Relaxed structures: GaAs/In0.3125Al0.25Ga0.4375P on In0.3125Al0.25Ga0.4375P(001)

Each layer is strained to the substrate's lattice, and an alloy is one quasirandom cell.

Bulk GaAs, strained in its (001) plane (GaAs), relaxed in r2SCAN+rVV10:
{"group": "I-4m2", "cell": {"a": 3.948, "c": 5.708}, "sites": [["As", "2d", 0, 0.5, 0.75], ["Ga", "2a", 0, 0, 0]]}

Bulk In0.3125Al0.25Ga0.4375P, strained in its (001) plane (4 Al, 7 Ga, 5 In and 16 P atoms), relaxed in r2SCAN+rVV10:
32
Lattice="7.8956 0 0 0 7.8956 0 0 0 11.162" pbc="T T T"
In 3.974 3.958 0.621
Al 7.874 3.962 0.628
Ga 3.969 7.875 0.607
Ga 7.88 7.877 0.621
P 1.98 7.892 1.91
P 1.868 3.944 1.978
P 5.923 7.803 2.003
P 6.033 4.046 2.075
In 1.936 1.96 3.489
In 5.955 1.966 3.488
In 1.943 5.929 3.489
Ga 5.957 5.93 3.487
P 4.047 5.827 4.881
P 3.945 2.075 4.977
P 7.801 5.935 4.993
P 7.893 1.963 5.09
Al 3.965 3.973 6.352
Al 7.879 3.968 6.363
In 3.958 7.875 6.351
Ga 7.876 7.876 6.36
P 1.975 3.966 7.702
P 5.922 3.951 7.724
P 1.865 7.886 7.76
P 6.023 7.894 7.779
Al 1.94 1.975 9.07
Ga 5.953 1.972 9.071
Ga 1.94 5.927 9.069
Ga 5.954 5.924 9.07
P 3.95 6.01 10.331
P 3.96 1.877 10.351
P 7.893 5.909 10.44
P 7.88 1.984 10.462

A superlattice of the two layers (5 Al, 24 As, 34 Ga, 9 In and 24 P atoms), relaxed in r2SCAN:
96
Lattice="7.8956 0 0 0 7.8956 0 0 0 33.8693" pbc="T T T"
Ga 3.972 3.974 0.737
Ga 7.873 3.974 0.749
Ga 3.973 7.88 0.757
Ga 7.873 7.878 0.79
As 1.978 3.977 2.147
As 5.919 3.957 2.194
As 1.983 7.874 2.167
As 5.914 7.894 2.216
Ga 1.978 1.982 3.561
Ga 5.919 1.982 3.61
Ga 1.979 5.92 3.605
Ga 5.919 5.92 3.622
As 0.013 1.978 5.009
As 3.937 1.978 5.014
As 0.006 5.923 5.028
As 3.944 5.921 5.034
Ga 0.005 0.006 6.441
Ga 3.944 0.006 6.444
Ga 0.005 3.946 6.441
Ga 3.944 3.945 6.443
As 1.974 0.001 7.869
As 5.922 0.003 7.863
As 1.975 3.947 7.863
As 5.921 3.946 7.857
Ga 1.976 1.978 9.283
Ga 5.919 1.978 9.282
Ga 1.976 5.917 9.284
Ga 5.919 5.917 9.284
As 0.001 1.985 10.694
As 3.947 1.979 10.707
As 0.002 5.909 10.701
As 3.945 5.915 10.713
Ga 0.004 0.003 12.09
Ga 3.943 0.003 12.122
Ga 0.003 3.942 12.139
Ga 3.943 3.942 12.145
As 1.955 0.01 13.528
As 5.939 0.002 13.508
As 1.971 3.934 13.579
As 5.923 3.941 13.561
Ga 5.939 5.944 14.943
Ga 1.953 1.947 15.005
Ga 5.939 1.945 14.959
Ga 1.954 5.944 14.954
As 3.952 6.009 16.319
As 3.971 1.874 16.366
As 7.867 1.964 16.444
As 7.889 5.924 16.395
Al 7.872 3.968 17.839
In 3.979 3.963 17.867
Ga 3.973 7.865 17.867
Ga 7.877 7.867 17.863
P 1.976 7.886 19.146
P 1.859 3.945 19.196
P 5.927 7.796 19.246
P 6.044 4.051 19.303
In 1.931 1.962 20.709
In 5.959 1.968 20.712
In 1.939 5.922 20.718
Ga 5.961 5.926 20.723
P 4.045 5.824 22.102
P 3.944 2.077 22.19
P 7.803 5.932 22.22
P 7.894 1.963 22.31
Al 3.965 3.969 23.565
Al 7.88 3.964 23.577
In 3.957 7.876 23.564
Ga 7.877 7.876 23.577
P 5.923 3.95 24.926
P 1.974 3.964 24.905
P 1.864 7.887 24.971
P 6.023 7.894 24.989
Al 1.938 1.979 26.27
Ga 5.956 1.976 26.272
Ga 1.938 5.921 26.268
Ga 5.956 5.92 26.269
P 3.959 1.882 27.536
P 3.949 6.005 27.516
P 7.893 5.898 27.639
P 7.881 1.996 27.661
Ga 3.967 7.875 28.935
In 3.97 3.958 28.968
Al 7.874 3.963 29.008
Ga 7.88 7.877 28.955
P 1.981 7.893 30.229
P 1.882 3.944 30.347
P 5.919 7.804 30.318
P 6.012 4.048 30.438
In 1.959 1.938 31.827
In 5.937 1.946 31.817
In 1.962 5.953 31.826
Ga 5.937 5.955 31.819
P 3.952 1.97 33.35
P 4.047 5.937 33.253
P 7.799 5.951 33.284
P 7.891 1.956 33.383
